Relaxed structures from a DFT study of interstitial H in a stack of amorphous Al2O3 between Pt(111) electrodes

They can include metastable forms and reference structures, such as a clean host or a free molecule. Learned potentials proposed many of the starting structures, and made any amorphous part.

A periodic cell (Al58HO87Pt75), relaxed in r2SCAN:
221
Lattice="10.0476 0 0 0.3865 10.0402 0 0.6893 0.0438 27.5804" pbc="T T T"
Pt 5.812 3.058 0.041
Pt 8.675 3.837 0.03
Pt 10.173 9.197 0.046
Pt 7.859 1.12 0.112
Pt 0.492 1.788 0.13
Pt 3.103 2.483 0.109
Pt 1.275 4.474 0.062
Pt 6.615 5.783 0.06
Pt 2.021 7.175 0.057
Pt 4.673 7.832 0.161
Pt 8.18 5.363 2.243
Pt 6.563 0.004 2.278
Pt 7.419 2.691 2.325
Pt 5.446 4.666 2.283
Pt 6.215 7.363 2.308
Pt 8.911 8.054 2.264
Pt 9.333 0.668 2.403
Pt 1.998 1.337 2.449
Pt 4.704 2.014 2.369
Pt 10.122 3.349 2.386
Pt 2.757 4 2.417
Pt 0.811 6.034 2.352
Pt 3.494 6.668 2.383
Pt 1.583 8.712 2.385
Pt 4.258 9.389 2.395
Pt 6.994 4.205 4.548
Pt 7.74 6.903 4.491
Pt 6.241 1.542 4.627
Pt 8.981 2.225 4.632
Pt 4.294 3.563 4.628
Pt 9.678 4.917 4.575
Pt 2.313 5.614 4.616
Pt 5.03 6.256 4.559
Pt 10.415 7.618 4.591
Pt 5.824 8.935 4.587
Pt 8.52 9.591 4.559
Pt 0.821 0.244 4.692
Pt 3.517 0.909 4.695
Pt 3.086 8.289 4.669
Pt 1.607 2.912 4.765
Pt 6.554 5.812 6.718
Pt 8.525 3.768 6.811
Pt 3.839 5.16 6.816
Pt 9.242 6.518 6.787
Pt 4.655 7.85 6.849
Pt 7.354 8.538 6.79
Pt 5.052 0.465 6.94
Pt 7.78 1.141 6.861
Pt 5.815 3.107 6.872
Pt 1.148 4.524 6.903
Pt 1.873 7.191 6.902
Pt 10.082 9.227 6.877
Pt 0.504 1.83 7.05
Pt 2.708 9.839 7.02
Pt 3.175 2.439 7.086
Pt 8.065 5.375 8.992
Pt 6.195 7.357 9.023
Pt 8.883 8.165 9.043
Pt 5.377 4.712 9.052
Pt 3.467 6.779 9.102
Pt 6.569 0.08 9.247
Pt 9.187 0.805 9.217
Pt 9.925 3.449 9.233
Pt 2.658 4.143 9.191
Pt 0.712 6.151 9.171
Pt 4.242 9.458 9.192
Pt 7.253 2.743 9.254
Pt 1.541 8.906 9.307
Pt 4.575 2.087 9.421
Pt 1.833 1.564 9.541
O 6.56 7.208 11.067
Al 3.545 5.467 11.226
Al 9.279 4.637 11.346
Al 6.437 8.928 11.299
H 8.037 1.692 11.407
O 10.268 6.113 11.361
O 1.332 8.845 11.381
O 4.91 2.155 11.54
O 2.043 1.51 11.717
Al 6.293 3.312 11.941
O 4.829 9.347 11.933
O 7.587 4.615 11.977
O 5.144 4.931 11.951
Al 1.327 7.229 12.1
O 2.739 4.226 12.239
O 3.065 6.948 12.17
O 7.702 1.953 12.306
O 10.03 3.441 12.411
Al 6.575 6.128 12.439
Al 1.059 0.195 12.51
Al 3.92 0.982 12.567
O 7.613 9.108 12.617
Al 1.639 3.113 13.093
Al 4.059 8.157 13.123
Al 4.19 4.012 13.278
O 9.919 9.753 13.274
Al 7.088 0.604 13.434
O 5.482 7.107 13.508
Al 8.942 8.13 13.516
O 3.016 9.89 13.492
Al 9.083 2.569 13.641
O 8.046 6.545 13.576
O 5.765 3.3 13.748
O 0.697 7.413 13.771
O 5.441 0.777 13.907
O 3.343 2.318 13.916
O 0.729 1.692 14.033
O 3.93 5.162 14.532
O 8.118 1.375 14.676
O 1.474 4.086 14.735
O 8.789 3.868 14.776
O 3.48 7.765 14.852
Al 2.242 0.897 15.042
Al 8.009 5.436 14.961
Al 9.425 0.123 15.083
Al 5.102 2.147 15.057
Al 1.761 7.943 15.118
Al 4.968 6.623 15.191
O 8.628 8.748 15.18
O 1.425 9.611 15.49
O 6.411 5.462 15.711
Al 2.86 4.578 15.807
O 3.975 0.821 15.983
Al 10.198 4.2 15.976
O 9.291 5.81 16.126
O 5.916 8.08 16.088
O 6.351 2.731 16.423
O 4.054 3.326 16.441
Al 7.54 8.668 16.536
O 1.829 1.662 16.721
O 9.065 0.612 16.805
O 4.096 5.878 16.774
O 1.462 7.261 16.753
Al 5.033 9.455 16.848
Al 7.912 2.044 16.899
Al 5.516 4.431 16.876
O 1.592 4.537 17.099
O 9.472 3.017 17.211
Al 9.896 6.82 17.392
O 6.725 9.982 17.449
Al 3.372 2.013 17.517
Al 10.385 1.471 17.56
Al 3.016 6.966 17.616
O 3.773 8.562 17.744
O 8.628 8.035 17.797
O 4.267 0.686 18.546
O 5.826 4.826 18.621
O 7.6 1.956 18.721
O 10.036 5.83 18.8
Al 1.564 4.571 18.858
Al 6.123 0.942 19.047
O 2.91 2.927 19.008
O 2.612 6.038 19.06
O 10.381 1.18 19.292
Al 8.13 8.432 19.479
Al 3.902 9.195 19.453
Al 9.112 2.53 19.832
Al 5.789 6.258 19.819
O 7.469 6.818 19.82
O 2.191 8.661 19.929
Al 6.343 3.744 19.97
O 4.583 7.515 19.964
O 10.597 3.728 20.105
O 8.069 4.013 20.122
Al 8.881 5.585 20.095
O 5.41 2.285 20.173
O 7.023 9.697 20.203
Al 3.615 2.063 20.449
O 9.41 9.088 20.423
Al 0.917 9.84 20.473
Al 2.798 6.976 20.572
O 3.578 0.256 20.934
O 5.775 5.038 21.148
O 8.662 1.613 21.291
O 2.266 5.526 21.522
O 9.526 6.154 21.543
Al 7.75 0.085 21.657
Al 1.276 4.031 21.722
O 2.661 2.79 21.765
O 1.123 0.074 22.153
O 3.182 7.655 22.208
Al 3.153 9.401 22.278
O 10.017 3.441 22.802
O 8.656 8.854 22.831
Al 8.509 2.39 22.914
Al 6.156 5.202 22.887
Al 8.907 7.038 22.852
O 7.04 1.157 23.087
Al 2.903 6.056 23.139
O 7.128 6.713 23.179
O 7.415 3.944 23.344
Al 3.08 2.882 23.511
O 4.725 2.68 23.626
O 4.609 5.598 23.73
O 2.152 4.435 23.752
Al 1.081 0.524 23.978
O 9.365 1.189 24.041
O 3.314 9.878 23.962
O 9.868 6.643 24.222
Al 5.967 1.8 24.386
Al 10.763 3.577 24.42
Al 9.077 9.608 24.401
O 1.761 2.109 24.456
O 2.585 6.856 24.724
Al 6.893 7.401 24.835
O 10.782 9.127 24.815
Al 7.758 4.232 25.104
O 5.18 7.866 25.06
Al 0.966 7.39 25.273
Al 4.385 9.491 25.331
O 5.384 0.504 25.408
Al 4.188 6.363 25.384
O 7.965 8.672 25.393
O 9.434 3.894 25.471
O 6.788 2.859 25.577
O 7.111 5.8 25.556
Pt 4.551 5.197 27.505
Pt 10.136 6.577 27.527
Pt 8.155 8.549 27.542
Pt 5.762 0.489 27.577
Pt 3.445 9.894 27.562

A periodic cell (Al58HO87Pt75), relaxed in r2SCAN:
221
Lattice="10.0476 0 0 0.3865 10.0402 0 0.6893 0.0438 27.5804" pbc="T T T"
Pt 5.822 3.061 0.042
Pt 8.686 3.838 0.027
Pt 10.184 9.199 0.045
Pt 7.869 1.122 0.107
Pt 0.505 1.788 0.123
Pt 3.115 2.484 0.109
Pt 1.284 4.475 0.061
Pt 6.622 5.785 0.062
Pt 2.031 7.179 0.064
Pt 4.683 7.833 0.161
Pt 8.187 5.365 2.244
Pt 6.571 0.009 2.274
Pt 7.423 2.694 2.322
Pt 5.454 4.669 2.286
Pt 6.224 7.368 2.31
Pt 8.921 8.056 2.266
Pt 9.343 0.67 2.394
Pt 2.006 1.339 2.448
Pt 4.707 2.017 2.372
Pt 10.129 3.352 2.377
Pt 2.765 4.006 2.414
Pt 0.822 6.034 2.353
Pt 3.505 6.673 2.39
Pt 1.593 8.714 2.395
Pt 4.268 9.393 2.399
Pt 7.751 6.903 4.492
Pt 6.24 1.545 4.623
Pt 8.984 2.229 4.613
Pt 4.299 3.568 4.635
Pt 6.998 4.204 4.552
Pt 9.69 4.918 4.57
Pt 2.331 5.621 4.622
Pt 5.045 6.26 4.564
Pt 10.432 7.618 4.595
Pt 5.835 8.941 4.589
Pt 8.532 9.591 4.553
Pt 0.832 0.245 4.697
Pt 3.521 0.913 4.706
Pt 1.619 2.919 4.748
Pt 3.101 8.294 4.682
Pt 6.579 5.811 6.726
Pt 7.796 1.134 6.841
Pt 8.552 3.769 6.804
Pt 3.871 5.16 6.821
Pt 9.271 6.511 6.779
Pt 7.377 8.531 6.785
Pt 5.061 0.465 6.949
Pt 5.833 3.099 6.881
Pt 1.186 4.53 6.892
Pt 1.898 7.195 6.921
Pt 4.678 7.856 6.857
Pt 10.1 9.224 6.886
Pt 0.509 1.833 7.013
Pt 2.724 9.838 7.048
Pt 3.18 2.435 7.103
Pt 8.121 5.374 8.995
Pt 6.236 7.352 9.031
Pt 8.914 8.126 9.039
Pt 5.437 4.707 9.053
Pt 3.517 6.77 9.105
Pt 6.577 0.028 9.223
Pt 9.255 0.763 9.202
Pt 7.32 2.733 9.223
Pt 10.032 3.473 9.202
Pt 2.716 4.143 9.198
Pt 0.768 6.157 9.189
Pt 4.264 9.454 9.227
Pt 1.571 8.901 9.335
Pt 4.654 2.094 9.444
Pt 1.941 1.546 9.54
H 8.281 1.665 10.262
O 6.582 7.242 11.07
Al 3.547 5.511 11.254
O 10.28 6.129 11.34
Al 6.456 8.957 11.341
Al 9.275 4.656 11.351
O 1.28 8.884 11.398
O 4.962 2.176 11.546
O 2.083 1.474 11.658
O 7.572 4.64 11.935
O 4.829 9.373 11.914
O 5.131 4.972 11.959
Al 6.4 3.231 12.084
Al 1.307 7.264 12.108
O 2.728 4.251 12.226
O 3.047 6.998 12.164
O 10.042 3.48 12.402
Al 6.552 6.137 12.43
Al 1.031 0.243 12.542
O 7.7 2.031 12.471
Al 3.925 1.01 12.56
O 7.6 9.138 12.668
Al 1.624 3.171 13.12
Al 4.048 8.198 13.13
Al 4.186 4.045 13.269
O 9.897 9.756 13.334
Al 7.119 0.679 13.45
O 5.468 7.138 13.502
Al 8.915 8.137 13.538
O 3.024 9.906 13.484
Al 9.035 2.559 13.593
O 8.027 6.543 13.568
O 5.732 3.36 13.807
O 0.682 7.409 13.775
O 5.445 0.812 13.908
O 0.756 1.698 13.95
O 3.333 2.341 13.893
O 3.888 5.196 14.52
O 8.779 3.865 14.747
O 1.461 4.096 14.741
O 8.129 1.351 14.828
O 3.469 7.786 14.855
Al 2.238 0.91 15.027
Al 7.992 5.426 14.951
Al 5.086 2.164 15.067
Al 1.751 7.946 15.117
Al 9.401 0.064 15.155
Al 4.947 6.632 15.185
O 8.639 8.678 15.228
O 1.434 9.62 15.483
O 6.393 5.469 15.707
Al 2.847 4.597 15.813
O 3.962 0.832 15.977
Al 10.172 4.181 15.966
O 9.266 5.789 16.13
O 5.888 8.077 16.096
O 6.334 2.727 16.444
O 4.04 3.338 16.431
Al 7.513 8.641 16.551
O 1.819 1.67 16.712
Al 7.908 1.97 16.825
O 4.07 5.884 16.772
O 1.438 7.266 16.751
Al 5.015 9.465 16.844
O 9.089 0.523 16.888
Al 5.518 4.422 16.873
O 1.568 4.535 17.098
O 9.459 2.971 17.164
Al 9.87 6.811 17.384
O 6.719 9.989 17.428
Al 3.362 2.02 17.508
Al 10.386 1.455 17.57
Al 2.996 6.975 17.614
O 3.753 8.569 17.744
O 8.588 8.002 17.816
O 4.263 0.684 18.538
O 5.816 4.835 18.619
O 7.609 1.942 18.7
O 10.02 5.83 18.799
Al 1.54 4.585 18.851
Al 6.129 0.945 19.029
O 2.907 2.926 19.004
O 2.593 6.046 19.06
O 10.393 1.189 19.308
Al 8.124 8.422 19.491
Al 3.896 9.198 19.45
Al 9.089 2.517 19.812
Al 5.781 6.258 19.821
O 7.461 6.813 19.853
O 2.187 8.664 19.94
Al 6.331 3.745 19.96
O 4.575 7.516 19.963
O 10.582 3.731 20.096
O 8.057 4.006 20.12
Al 8.874 5.576 20.099
O 5.409 2.282 20.164
O 7.018 9.697 20.197
Al 3.613 2.063 20.439
O 9.406 9.088 20.429
Al 0.913 9.844 20.476
Al 2.792 6.976 20.573
O 3.575 0.258 20.933
O 5.762 5.033 21.148
O 8.653 1.613 21.288
O 2.262 5.523 21.526
O 9.528 6.14 21.547
Al 7.745 0.083 21.651
Al 1.268 4.027 21.705
O 2.66 2.792 21.762
O 1.12 0.072 22.159
O 3.179 7.652 22.213
Al 3.15 9.399 22.274
O 10.021 3.44 22.801
Al 8.906 7.035 22.847
O 8.649 8.852 22.831
Al 8.511 2.389 22.908
Al 6.153 5.198 22.882
O 7.042 1.153 23.095
Al 2.9 6.053 23.141
O 7.129 6.707 23.182
O 7.415 3.942 23.343
Al 3.08 2.885 23.506
O 4.726 2.683 23.631
O 4.611 5.599 23.733
O 2.16 4.436 23.768
Al 1.081 0.525 23.976
O 9.366 1.192 24.042
O 3.316 9.875 23.961
O 9.866 6.647 24.222
Al 5.969 1.803 24.387
Al 10.768 3.576 24.416
Al 9.074 9.612 24.396
O 1.764 2.107 24.455
O 2.587 6.858 24.73
Al 6.899 7.399 24.835
O 10.78 9.131 24.819
Al 7.764 4.234 25.098
O 5.186 7.866 25.069
Al 0.966 7.394 25.268
Al 4.389 9.492 25.327
O 5.386 0.508 25.414
Al 4.192 6.362 25.382
O 7.968 8.674 25.397
O 9.439 3.898 25.471
O 6.792 2.863 25.579
O 7.121 5.801 25.562
Pt 4.56 5.2 27.507
Pt 10.145 6.581 27.53
Pt 8.164 8.551 27.541
Pt 5.772 0.49 27.575
Pt 3.455 9.894 27.565

A periodic cell (Al58HO87Pt75), relaxed in r2SCAN:
221
Lattice="10.0476 0 0 0.3865 10.0402 0 0.6893 0.0438 27.5804" pbc="T T T"
Pt 5.826 3.066 0.034
Pt 8.69 3.843 0.018
Pt 10.187 9.205 0.034
Pt 7.872 1.127 0.095
Pt 0.507 1.797 0.108
Pt 3.118 2.492 0.105
Pt 1.289 4.487 0.059
Pt 6.632 5.792 0.053
Pt 2.036 7.184 0.06
Pt 4.688 7.84 0.158
Pt 8.2 5.371 2.235
Pt 6.579 0.016 2.267
Pt 7.433 2.7 2.308
Pt 5.465 4.679 2.277
Pt 6.236 7.376 2.301
Pt 8.93 8.065 2.255
Pt 9.352 0.676 2.379
Pt 2.016 1.35 2.432
Pt 4.718 2.026 2.364
Pt 10.143 3.359 2.366
Pt 2.783 4.018 2.412
Pt 0.831 6.044 2.359
Pt 3.516 6.683 2.386
Pt 1.602 8.723 2.383
Pt 4.276 9.403 2.397
Pt 7.017 4.212 4.535
Pt 7.766 6.909 4.48
Pt 8.541 9.6 4.542
Pt 6.252 1.548 4.615
Pt 8.997 2.229 4.593
Pt 4.321 3.574 4.631
Pt 9.707 4.917 4.569
Pt 2.347 5.629 4.621
Pt 5.061 6.27 4.558
Pt 10.443 7.624 4.588
Pt 5.842 8.95 4.584
Pt 0.851 0.257 4.67
Pt 3.536 0.918 4.704
Pt 1.638 2.931 4.735
Pt 3.111 8.301 4.675
Pt 6.594 5.81 6.715
Pt 7.816 1.124 6.83
Pt 8.577 3.769 6.781
Pt 3.884 5.16 6.817
Pt 9.289 6.511 6.775
Pt 7.391 8.525 6.776
Pt 5.847 3.107 6.857
Pt 1.206 4.529 6.894
Pt 1.918 7.197 6.918
Pt 4.691 7.854 6.85
Pt 10.116 9.212 6.853
Pt 5.095 0.469 6.962
Pt 0.531 1.827 6.988
Pt 2.743 9.837 7.036
Pt 3.197 2.432 7.086
Pt 8.131 5.361 8.984
Pt 6.24 7.329 9.02
Pt 8.947 8.081 9.029
Pt 7.354 2.737 9.137
Pt 5.444 4.694 9.053
Pt 3.53 6.749 9.106
Pt 9.315 0.818 9.167
Pt 10.023 3.439 9.203
Pt 2.728 4.119 9.192
Pt 0.785 6.119 9.179
Pt 4.295 9.433 9.213
Pt 6.596 0.052 9.259
Pt 1.61 8.878 9.319
Pt 4.684 2.078 9.43
Pt 1.96 1.528 9.526
H 8.566 9.717 10.015
O 6.564 7.232 11.061
Al 9.264 4.645 11.337
Al 3.537 5.504 11.252
O 10.275 6.116 11.327
Al 6.422 8.941 11.346
O 1.279 8.874 11.383
O 4.956 2.174 11.536
O 2.085 1.458 11.644
O 7.559 4.631 11.921
O 4.802 9.366 11.91
O 5.12 4.964 11.959
Al 6.386 3.228 12.086
Al 1.295 7.256 12.098
O 2.717 4.243 12.22
O 3.034 6.988 12.163
O 7.689 2.025 12.435
O 10.033 3.477 12.394
Al 6.538 6.13 12.422
Al 1.023 0.233 12.528
Al 3.911 1.008 12.55
O 7.58 9.13 12.66
Al 1.61 3.169 13.118
Al 4.029 8.191 13.128
Al 4.172 4.038 13.266
O 9.886 9.747 13.313
Al 7.104 0.679 13.425
O 5.454 7.136 13.495
Al 8.9 8.13 13.527
O 3.01 9.9 13.481
Al 9.019 2.554 13.572
O 8.013 6.534 13.557
O 5.722 3.355 13.805
O 0.666 7.401 13.765
O 5.431 0.809 13.891
O 0.744 1.69 13.937
O 3.321 2.338 13.885
O 3.876 5.191 14.515
O 8.767 3.857 14.733
O 1.449 4.091 14.735
O 8.114 1.346 14.802
Al 7.978 5.418 14.941
O 3.452 7.779 14.851
Al 2.224 0.902 15.019
Al 9.386 0.063 15.136
Al 5.074 2.155 15.059
Al 1.733 7.939 15.107
Al 4.934 6.629 15.179
O 8.629 8.673 15.217
O 1.417 9.614 15.473
O 6.38 5.464 15.7
Al 2.834 4.593 15.808
O 3.951 0.826 15.966
Al 10.158 4.176 15.955
O 9.251 5.783 16.119
O 5.875 8.073 16.09
O 6.321 2.721 16.435
O 4.027 3.332 16.424
Al 7.501 8.64 16.539
O 1.807 1.663 16.701
O 1.422 7.26 16.741
Al 7.894 1.968 16.817
O 4.057 5.879 16.766
Al 5.003 9.462 16.839
O 9.074 0.524 16.869
Al 5.505 4.417 16.864
O 1.553 4.531 17.089
O 9.445 2.969 17.155
Al 9.854 6.807 17.371
O 6.71 9.989 17.416
Al 3.349 2.014 17.499
Al 10.372 1.452 17.557
Al 2.981 6.972 17.604
O 3.737 8.567 17.735
O 8.576 8.001 17.806
O 4.256 0.676 18.524
O 5.803 4.831 18.611
O 7.598 1.938 18.69
Al 1.516 4.591 18.84
O 10.003 5.825 18.787
Al 6.118 0.943 19.019
O 2.896 2.915 18.996
O 2.575 6.046 19.052
O 10.379 1.185 19.295
Al 3.883 9.195 19.44
Al 8.111 8.422 19.481
Al 9.078 2.516 19.801
Al 5.766 6.256 19.81
O 7.446 6.813 19.841
O 2.175 8.663 19.933
Al 6.318 3.743 19.953
O 4.561 7.513 19.954
O 10.571 3.728 20.087
O 8.044 4.005 20.11
Al 8.857 5.576 20.089
O 5.398 2.279 20.154
O 7.006 9.696 20.188
Al 3.602 2.062 20.432
O 9.394 9.088 20.42
Al 0.901 9.845 20.467
Al 2.778 6.976 20.565
O 3.565 0.257 20.922
O 5.751 5.032 21.14
O 8.646 1.613 21.279
O 2.25 5.523 21.52
O 9.514 6.144 21.534
Al 7.735 0.084 21.641
Al 1.26 4.024 21.695
O 2.652 2.793 21.755
O 1.111 0.074 22.149
O 3.168 7.652 22.204
Al 3.14 9.399 22.264
O 10.014 3.442 22.792
Al 8.897 7.038 22.836
O 8.64 8.855 22.823
Al 8.503 2.391 22.898
Al 6.145 5.201 22.874
O 7.034 1.157 23.085
Al 2.891 6.054 23.134
O 7.121 6.71 23.174
O 7.408 3.946 23.334
Al 3.073 2.887 23.5
O 4.719 2.686 23.624
O 4.604 5.603 23.725
O 2.155 4.438 23.764
Al 1.074 0.527 23.967
O 9.359 1.194 24.033
O 3.31 9.878 23.951
O 9.86 6.649 24.209
Al 5.963 1.807 24.38
O 1.756 2.108 24.447
Al 10.761 3.578 24.408
Al 9.067 9.614 24.386
O 2.58 6.861 24.723
Al 6.892 7.403 24.826
O 10.773 9.132 24.808
Al 7.759 4.238 25.088
O 5.18 7.87 25.059
Al 0.958 7.395 25.258
Al 4.384 9.496 25.317
O 5.381 0.512 25.406
Al 4.185 6.367 25.375
O 7.963 8.676 25.389
O 9.434 3.902 25.462
O 6.787 2.868 25.57
O 7.119 5.806 25.555
Pt 4.566 5.208 27.502
Pt 10.152 6.587 27.524
Pt 8.167 8.557 27.531
Pt 5.773 0.495 27.57
Pt 3.458 9.9 27.557

A periodic cell (Al58HO87Pt75), relaxed in r2SCAN:
221
Lattice="10.0476 0 0 0.3865 10.0402 0 0.6893 0.0438 27.5804" pbc="T T T"
Pt 5.829 3.062 0.031
Pt 8.69 3.84 0.015
Pt 6.63 5.788 0.049
Pt 10.188 9.201 0.032
Pt 7.874 1.123 0.093
Pt 0.509 1.792 0.109
Pt 3.12 2.487 0.102
Pt 1.29 4.479 0.055
Pt 2.038 7.179 0.053
Pt 4.689 7.836 0.153
Pt 8.203 5.363 2.229
Pt 6.584 0.007 2.265
Pt 7.438 2.691 2.307
Pt 5.47 4.669 2.273
Pt 0.834 6.035 2.349
Pt 6.236 7.368 2.296
Pt 8.932 8.057 2.251
Pt 9.357 0.668 2.381
Pt 2.02 1.343 2.436
Pt 4.723 2.016 2.362
Pt 10.147 3.35 2.368
Pt 2.787 4.008 2.406
Pt 3.517 6.674 2.38
Pt 1.606 8.715 2.379
Pt 4.28 9.394 2.394
Pt 7.022 4.204 4.531
Pt 7.766 6.903 4.473
Pt 8.548 9.59 4.542
Pt 6.26 1.539 4.612
Pt 9.008 2.22 4.599
Pt 4.323 3.563 4.627
Pt 9.709 4.91 4.564
Pt 2.346 5.615 4.612
Pt 5.06 6.259 4.552
Pt 10.447 7.619 4.578
Pt 5.847 8.94 4.586
Pt 0.858 0.248 4.682
Pt 3.544 0.907 4.702
Pt 1.643 2.914 4.74
Pt 3.114 8.289 4.67
Pt 6.589 5.809 6.709
Pt 7.821 1.123 6.829
Pt 5.843 3.108 6.849
Pt 8.576 3.764 6.78
Pt 3.876 5.157 6.812
Pt 9.286 6.503 6.758
Pt 4.691 7.852 6.849
Pt 7.389 8.524 6.775
Pt 1.201 4.518 6.888
Pt 1.913 7.188 6.908
Pt 10.123 9.211 6.857
Pt 5.104 0.465 6.968
Pt 0.537 1.814 7.025
Pt 2.751 9.829 7.038
Pt 3.204 2.428 7.092
Pt 5.423 4.714 9.049
Pt 8.12 5.376 8.977
Pt 6.235 7.35 9.022
Pt 8.929 8.101 9
Pt 7.325 2.767 9.127
Pt 3.521 6.769 9.099
Pt 9.269 0.802 9.193
Pt 10.002 3.458 9.204
Pt 2.706 4.135 9.192
Pt 0.777 6.147 9.175
Pt 4.286 9.454 9.218
Pt 6.601 0.065 9.272
Pt 1.588 8.896 9.324
Pt 4.641 2.101 9.434
Pt 1.911 1.545 9.533
H 7.961 0.403 10.288
O 6.578 7.242 11.06
Al 3.532 5.514 11.247
Al 9.26 4.653 11.339
O 10.267 6.127 11.324
O 1.267 8.885 11.384
Al 6.429 8.949 11.353
O 4.952 2.185 11.535
O 2.081 1.472 11.65
O 7.555 4.639 11.919
O 4.804 9.376 11.905
O 5.116 4.976 11.956
Al 6.381 3.238 12.088
Al 1.289 7.265 12.097
O 2.713 4.254 12.218
O 3.03 6.999 12.157
O 7.682 2.035 12.444
O 10.029 3.485 12.396
Al 6.537 6.138 12.421
Al 1.017 0.244 12.53
Al 3.905 1.018 12.546
O 7.578 9.137 12.674
Al 1.608 3.176 13.116
Al 4.026 8.201 13.125
Al 4.168 4.05 13.264
O 9.883 9.754 13.319
Al 7.099 0.688 13.434
O 5.451 7.145 13.491
Al 8.899 8.137 13.533
O 3.006 9.908 13.478
Al 9.017 2.562 13.576
O 8.011 6.541 13.559
O 5.715 3.367 13.806
O 0.665 7.409 13.765
O 5.425 0.82 13.893
O 0.739 1.699 13.939
O 3.316 2.347 13.885
O 3.871 5.203 14.513
O 8.762 3.865 14.737
O 1.446 4.099 14.734
O 8.111 1.353 14.808
O 3.451 7.79 14.849
Al 7.975 5.426 14.943
Al 2.221 0.911 15.018
Al 9.385 0.07 15.14
Al 5.067 2.167 15.06
Al 1.732 7.949 15.107
Al 4.932 6.638 15.177
O 8.63 8.678 15.223
O 1.416 9.623 15.474
O 6.376 5.474 15.698
Al 2.831 4.602 15.806
O 3.947 0.835 15.968
Al 10.156 4.185 15.957
O 9.249 5.791 16.12
O 5.875 8.083 16.086
O 6.318 2.731 16.435
O 4.024 3.342 16.422
Al 7.5 8.647 16.542
O 1.804 1.673 16.701
O 1.422 7.269 16.742
Al 7.892 1.978 16.818
O 4.056 5.888 16.765
Al 5.001 9.469 16.836
O 9.071 0.532 16.872
Al 5.502 4.427 16.864
O 1.552 4.539 17.089
O 9.444 2.977 17.157
Al 9.854 6.815 17.373
O 6.705 9.993 17.42
Al 3.347 2.023 17.499
Al 10.371 1.459 17.558
Al 2.98 6.98 17.605
O 3.738 8.574 17.735
O 8.574 8.007 17.808
O 4.251 0.688 18.529
O 5.803 4.839 18.61
O 7.595 1.947 18.692
Al 1.521 4.594 18.841
O 10.004 5.833 18.788
Al 6.116 0.95 19.021
O 2.895 2.928 18.995
O 2.576 6.053 19.051
O 10.379 1.192 19.296
Al 3.883 9.202 19.441
Al 8.111 8.427 19.483
Al 9.078 2.522 19.802
Al 5.767 6.262 19.812
O 7.448 6.819 19.845
O 2.175 8.669 19.933
Al 6.32 3.749 19.951
O 4.561 7.52 19.953
O 10.571 3.734 20.087
O 8.045 4.011 20.111
Al 8.859 5.582 20.09
O 5.397 2.286 20.155
O 7.006 9.702 20.189
Al 3.602 2.066 20.429
O 9.394 9.094 20.42
Al 0.901 9.85 20.467
Al 2.779 6.981 20.564
O 3.565 0.262 20.923
O 5.751 5.037 21.139
O 8.646 1.617 21.278
O 2.253 5.526 21.518
O 9.518 6.148 21.535
Al 7.735 0.088 21.641
Al 1.261 4.029 21.693
O 2.652 2.796 21.753
O 1.111 0.078 22.149
O 3.169 7.656 22.204
Al 3.14 9.403 22.264
O 10.014 3.446 22.791
Al 8.899 7.042 22.836
O 8.641 8.858 22.822
Al 8.504 2.394 22.898
Al 6.146 5.204 22.872
O 7.035 1.159 23.084
Al 2.893 6.057 23.132
O 7.122 6.712 23.172
O 7.409 3.948 23.332
Al 3.074 2.89 23.497
O 4.719 2.688 23.624
O 4.605 5.605 23.724
O 2.156 4.441 23.761
Al 1.074 0.531 23.966
O 9.359 1.197 24.032
O 3.31 9.88 23.95
O 9.861 6.652 24.21
Al 5.963 1.808 24.378
O 1.757 2.112 24.445
Al 10.762 3.581 24.406
Al 9.068 9.617 24.386
O 2.581 6.864 24.72
Al 6.894 7.405 24.825
O 10.774 9.136 24.809
Al 7.76 4.239 25.087
O 5.181 7.871 25.058
Al 0.96 7.398 25.257
Al 4.384 9.497 25.315
O 5.382 0.512 25.404
Al 4.186 6.368 25.373
O 7.964 8.677 25.387
O 9.436 3.902 25.46
O 6.789 2.867 25.568
O 7.12 5.807 25.552
Pt 4.565 5.203 27.498
Pt 10.152 6.582 27.52
Pt 8.166 8.554 27.529
Pt 5.773 0.492 27.567
Pt 3.458 9.896 27.556
